Relaxed structures from a DFT study of 1,2,4-triazole adsorbed on Ru(0001), with a quarter layer of O in hcp hollows (2×2)

They can include metastable forms and reference structures, such as a clean host or a free molecule. Learned potentials proposed many of the starting structures, and made any amorphous part.

A slab (C2H3N3O4Ru64), relaxed in r2SCAN+rVV10 with the first 32 atoms held:
76
Lattice="10.788 0 0 -5.394 9.3427 0 0 0 28" pbc="T T F"
Ru 0 1.557 5
Ru 2.697 1.557 5
Ru 5.394 1.557 5
Ru 8.091 1.557 5
Ru -1.349 3.893 5
Ru 1.349 3.893 5
Ru 4.045 3.893 5
Ru 6.743 3.893 5
Ru -2.697 6.229 5
Ru 0 6.229 5
Ru 2.697 6.229 5
Ru 5.394 6.229 5
Ru -4.045 8.564 5
Ru -1.349 8.564 5
Ru 1.349 8.564 5
Ru 4.045 8.564 5
Ru 1.349 0.779 7.126
Ru 4.045 0.779 7.126
Ru 6.743 0.779 7.126
Ru 9.44 0.779 7.126
Ru 0 3.114 7.126
Ru 2.697 3.114 7.126
Ru 5.394 3.114 7.126
Ru 8.091 3.114 7.126
Ru -1.349 5.45 7.126
Ru 1.349 5.45 7.126
Ru 4.045 5.45 7.126
Ru 6.743 5.45 7.126
Ru -2.697 7.786 7.126
Ru 0 7.786 7.126
Ru 2.697 7.786 7.126
Ru 5.394 7.786 7.126
Ru 0.008 1.552 9.214
Ru 5.402 1.552 9.214
Ru -2.69 6.225 9.212
Ru 2.705 6.224 9.214
Ru 2.7 1.534 9.275
Ru 8.096 1.526 9.269
Ru -1.323 3.904 9.27
Ru 1.332 3.903 9.268
Ru 4.067 3.901 9.275
Ru 6.719 3.908 9.265
Ru 0.003 6.2 9.27
Ru 5.399 6.2 9.276
Ru -4.019 8.575 9.277
Ru -1.373 8.576 9.265
Ru 1.378 8.575 9.269
Ru 4.022 8.578 9.269
Ru 3.98 0.721 11.344
Ru 2.699 3.113 11.343
Ru 8.089 3.112 11.263
Ru -0.014 3.199 11.346
Ru 5.411 3.199 11.345
Ru 1.268 5.42 11.346
Ru 0.001 7.789 11.263
Ru 5.394 7.786 11.27
Ru 1.431 0.719 11.361
Ru 6.829 0.728 11.365
Ru 9.362 0.735 11.363
Ru -1.264 5.401 11.36
Ru 4.139 5.408 11.361
Ru 6.668 5.404 11.362
Ru -2.695 7.872 11.362
Ru 2.696 7.874 11.363
O 0.008 1.552 12.487
O 5.402 1.552 12.531
O -2.691 6.225 12.493
O 2.705 6.224 12.488
N 2.636 3.139 13.483
H 4.391 2.118 13.843
H 0.871 4.158 14.033
N 3.581 2.58 14.276
C 1.758 3.637 14.358
C 3.236 2.762 15.552
N 2.093 3.425 15.639
H 3.834 2.405 16.375

A slab (C2H3N3O4Ru64), relaxed in r2SCAN+rVV10 with the first 32 atoms held:
76
Lattice="10.788 0 0 -5.394 9.3427 0 0 0 28" pbc="T T F"
Ru 0 1.557 5
Ru 2.697 1.557 5
Ru 5.394 1.557 5
Ru 8.091 1.557 5
Ru -1.349 3.893 5
Ru 1.349 3.893 5
Ru 4.045 3.893 5
Ru 6.743 3.893 5
Ru -2.697 6.229 5
Ru 0 6.229 5
Ru 2.697 6.229 5
Ru 5.394 6.229 5
Ru -4.045 8.564 5
Ru -1.349 8.564 5
Ru 1.349 8.564 5
Ru 4.045 8.564 5
Ru 1.349 0.779 7.126
Ru 4.045 0.779 7.126
Ru 6.743 0.779 7.126
Ru 9.44 0.779 7.126
Ru 0 3.114 7.126
Ru 2.697 3.114 7.126
Ru 5.394 3.114 7.126
Ru 8.091 3.114 7.126
Ru -1.349 5.45 7.126
Ru 1.349 5.45 7.126
Ru 4.045 5.45 7.126
Ru 6.743 5.45 7.126
Ru -2.697 7.786 7.126
Ru 0 7.786 7.126
Ru 2.697 7.786 7.126
Ru 5.394 7.786 7.126
Ru 0.008 1.553 9.214
Ru 5.403 1.552 9.213
Ru -2.688 6.224 9.213
Ru 2.703 6.226 9.211
Ru 2.704 1.527 9.268
Ru 8.096 1.536 9.28
Ru -1.327 3.9 9.28
Ru 1.323 3.908 9.268
Ru 4.07 3.905 9.267
Ru 6.728 3.902 9.268
Ru 0.004 6.2 9.277
Ru 5.395 6.201 9.267
Ru -4.015 8.574 9.268
Ru -1.371 8.578 9.268
Ru 1.376 8.576 9.277
Ru 4.02 8.579 9.267
Ru 2.696 3.113 11.263
Ru 8.087 3.117 11.349
Ru 5.377 3.197 11.34
Ru 6.663 5.424 11.339
Ru 0 7.786 11.269
Ru 5.395 7.788 11.263
Ru 1.443 0.725 11.357
Ru 3.973 0.736 11.362
Ru 6.825 0.72 11.363
Ru 9.374 0.722 11.352
Ru 0.016 3.2 11.352
Ru -1.256 5.409 11.363
Ru 1.276 5.406 11.363
Ru 4.131 5.401 11.359
Ru -2.696 7.871 11.362
Ru 2.699 7.871 11.363
O 0.026 1.543 12.492
O 5.405 1.559 12.496
O -2.692 6.22 12.497
O 2.706 6.224 12.498
N 7.991 3.177 13.514
H 6.173 4.274 13.884
H -1.036 2.121 14.173
C 7.044 3.752 14.252
C 8.858 2.66 14.442
N 7.346 3.578 15.537
N 8.497 2.885 15.683
H 6.836 3.891 16.346

A slab (C2H3N3O4Ru64), relaxed in r2SCAN+rVV10 with the first 32 atoms held:
76
Lattice="10.788 0 0 -5.394 9.3427 0 0 0 28" pbc="T T F"
Ru 0 1.557 5
Ru 2.697 1.557 5
Ru 5.394 1.557 5
Ru 8.091 1.557 5
Ru -1.349 3.893 5
Ru 1.349 3.893 5
Ru 4.045 3.893 5
Ru 6.743 3.893 5
Ru -2.697 6.229 5
Ru 0 6.229 5
Ru 2.697 6.229 5
Ru 5.394 6.229 5
Ru -4.045 8.564 5
Ru -1.349 8.564 5
Ru 1.349 8.564 5
Ru 4.045 8.564 5
Ru 1.349 0.779 7.126
Ru 4.045 0.779 7.126
Ru 6.743 0.779 7.126
Ru 9.44 0.779 7.126
Ru 0 3.114 7.126
Ru 2.697 3.114 7.126
Ru 5.394 3.114 7.126
Ru 8.091 3.114 7.126
Ru -1.349 5.45 7.126
Ru 1.349 5.45 7.126
Ru 4.045 5.45 7.126
Ru 6.743 5.45 7.126
Ru -2.697 7.786 7.126
Ru 0 7.786 7.126
Ru 2.697 7.786 7.126
Ru 5.394 7.786 7.126
Ru 0.007 1.553 9.214
Ru 5.4 1.552 9.213
Ru -2.689 6.225 9.211
Ru 2.702 6.224 9.214
Ru 2.701 1.536 9.279
Ru 8.094 1.526 9.268
Ru -1.32 3.904 9.27
Ru 1.331 3.902 9.275
Ru 4.065 3.899 9.272
Ru 6.721 3.909 9.264
Ru 0.005 6.199 9.276
Ru 5.401 6.201 9.268
Ru -4.017 8.575 9.271
Ru -1.372 8.579 9.273
Ru 1.375 8.574 9.271
Ru 4.02 8.578 9.265
Ru 2.703 3.118 11.35
Ru 8.092 3.113 11.263
Ru -0.014 3.197 11.349
Ru 5.413 3.199 11.341
Ru 4.137 5.418 11.345
Ru 0 7.786 11.269
Ru 5.393 7.788 11.263
Ru 1.423 0.719 11.354
Ru 3.973 0.725 11.359
Ru 6.825 0.73 11.363
Ru 9.355 0.73 11.357
Ru -1.265 5.4 11.363
Ru 1.266 5.413 11.359
Ru 6.668 5.406 11.359
Ru -2.698 7.873 11.363
Ru 2.696 7.872 11.362
O -0.013 1.542 12.502
O 5.396 1.558 12.493
O -2.69 6.224 12.496
O 2.705 6.219 12.493
N 2.796 3.175 13.515
H 4.675 4.152 13.938
H 0.959 2.231 14.117
C 3.775 3.695 14.321
C 1.886 2.72 14.374
N 2.319 2.965 15.609
N 3.52 3.585 15.603
H 1.867 2.747 16.481

A slab (C2H3N3O4Ru64), relaxed in rev-vdW-DF2 with the first 32 atoms held:
76
Lattice="10.8452 0 0 -5.4226 9.3922 0 0 0 28.1484" pbc="T T F"
Ru 0 1.565 5.027
Ru 2.711 1.565 5.027
Ru 5.423 1.565 5.027
Ru 8.134 1.565 5.027
Ru -1.356 3.914 5.027
Ru 1.356 3.914 5.027
Ru 4.066 3.914 5.027
Ru 6.779 3.914 5.027
Ru -2.711 6.262 5.027
Ru 0 6.262 5.027
Ru 2.711 6.262 5.027
Ru 5.423 6.262 5.027
Ru -4.066 8.609 5.027
Ru -1.356 8.609 5.027
Ru 1.356 8.609 5.027
Ru 4.066 8.609 5.027
Ru 1.356 0.783 7.164
Ru 4.066 0.783 7.164
Ru 6.779 0.783 7.164
Ru 9.49 0.783 7.164
Ru 0 3.131 7.164
Ru 2.711 3.131 7.164
Ru 5.423 3.131 7.164
Ru 8.134 3.131 7.164
Ru -1.356 5.479 7.164
Ru 1.356 5.479 7.164
Ru 4.066 5.479 7.164
Ru 6.779 5.479 7.164
Ru -2.711 7.827 7.164
Ru 0 7.827 7.164
Ru 2.711 7.827 7.164
Ru 5.423 7.827 7.164
Ru 2.714 1.545 9.323
Ru 8.138 1.537 9.315
Ru 0.007 1.561 9.265
Ru 5.431 1.561 9.264
Ru -1.332 3.925 9.316
Ru 1.341 3.922 9.317
Ru 4.086 3.922 9.322
Ru 6.757 3.928 9.311
Ru 0.003 6.235 9.316
Ru 5.426 6.235 9.322
Ru -2.705 6.258 9.263
Ru 2.719 6.258 9.265
Ru -4.042 8.62 9.323
Ru -1.379 8.621 9.311
Ru 1.383 8.62 9.315
Ru 4.045 8.622 9.316
Ru 8.131 3.128 11.325
Ru 0.001 7.83 11.325
Ru 5.422 7.827 11.331
Ru 1.436 0.723 11.42
Ru 4.004 0.726 11.402
Ru 6.863 0.734 11.425
Ru 9.414 0.741 11.422
Ru 2.714 3.129 11.411
Ru -0.016 3.213 11.405
Ru 5.44 3.213 11.402
Ru -1.272 5.431 11.419
Ru 4.159 5.439 11.42
Ru 6.706 5.436 11.421
Ru 1.277 5.452 11.405
Ru -2.71 7.911 11.421
Ru 2.71 7.914 11.422
O 0.008 1.56 12.554
O 5.43 1.561 12.597
O -2.705 6.258 12.559
O 2.72 6.257 12.554
N 2.659 3.157 13.556
H 4.429 2.134 13.914
H 0.882 4.181 14.111
N 3.613 2.603 14.352
C 1.779 3.662 14.436
C 3.273 2.793 15.634
N 2.123 3.457 15.722
H 3.879 2.439 16.463

A slab (C2H3N3O4Ru64), relaxed in vdW-DF2 with the first 32 atoms held:
76
Lattice="11.1785 0 0 -5.5893 9.6809 0 0 0 29.0136" pbc="T T F"
Ru 0 1.613 5.181
Ru 2.795 1.613 5.181
Ru 5.589 1.613 5.181
Ru 8.384 1.613 5.181
Ru -1.398 4.034 5.181
Ru 1.398 4.034 5.181
Ru 4.191 4.034 5.181
Ru 6.987 4.034 5.181
Ru -2.795 6.455 5.181
Ru 0 6.455 5.181
Ru 2.795 6.455 5.181
Ru 5.589 6.455 5.181
Ru -4.191 8.874 5.181
Ru -1.398 8.874 5.181
Ru 1.398 8.874 5.181
Ru 4.191 8.874 5.181
Ru 1.398 0.807 7.384
Ru 4.191 0.807 7.384
Ru 6.987 0.807 7.384
Ru 9.782 0.807 7.384
Ru 0 3.227 7.384
Ru 2.795 3.227 7.384
Ru 5.589 3.227 7.384
Ru 8.384 3.227 7.384
Ru -1.398 5.647 7.384
Ru 1.398 5.647 7.384
Ru 4.191 5.647 7.384
Ru 6.987 5.647 7.384
Ru -2.795 8.068 7.384
Ru 0 8.068 7.384
Ru 2.795 8.068 7.384
Ru 5.589 8.068 7.384
Ru 0.007 1.609 9.541
Ru 5.596 1.609 9.541
Ru -2.789 6.451 9.538
Ru 2.802 6.45 9.541
Ru 2.796 1.592 9.616
Ru 8.388 1.579 9.606
Ru -1.368 4.048 9.605
Ru 1.381 4.043 9.61
Ru 4.212 4.044 9.616
Ru 6.961 4.051 9.599
Ru 0.003 6.422 9.605
Ru 5.592 6.422 9.611
Ru -4.162 8.888 9.612
Ru -1.425 8.888 9.599
Ru 1.43 8.889 9.606
Ru 4.164 8.89 9.604
Ru 8.382 3.224 11.665
Ru 0.001 8.071 11.665
Ru 5.588 8.068 11.671
Ru 1.491 0.736 11.775
Ru 4.115 0.738 11.754
Ru 7.086 0.75 11.783
Ru 9.69 0.756 11.778
Ru 2.801 3.224 11.764
Ru -0.017 3.326 11.758
Ru 5.61 3.329 11.754
Ru -1.301 5.592 11.774
Ru 1.303 5.612 11.758
Ru 4.3 5.601 11.775
Ru 6.902 5.597 11.775
Ru -2.793 8.166 11.775
Ru 2.793 8.172 11.778
O 0.008 1.609 12.895
O 5.591 1.613 12.938
O -2.788 6.45 12.904
O 2.803 6.449 12.895
N 2.78 3.234 14.01
H 4.563 2.207 14.359
H 1.018 4.246 14.619
N 3.76 2.669 14.8
C 1.916 3.729 14.914
C 3.436 2.853 16.095
N 2.282 3.516 16.203
H 4.048 2.498 16.907
